Relaxed crystal structures

Fe2MnSi (Fm-3m), relaxed in OFR2:
{"group": "Fm-3m", "cell": {"a": 5.537}, "sites": [["Si", "4a", 0, 0, 0], ["Mn", "4b", 0.5, 0.5, 0.5], ["Fe", "8c", 0.25, 0.25, 0.25]]}
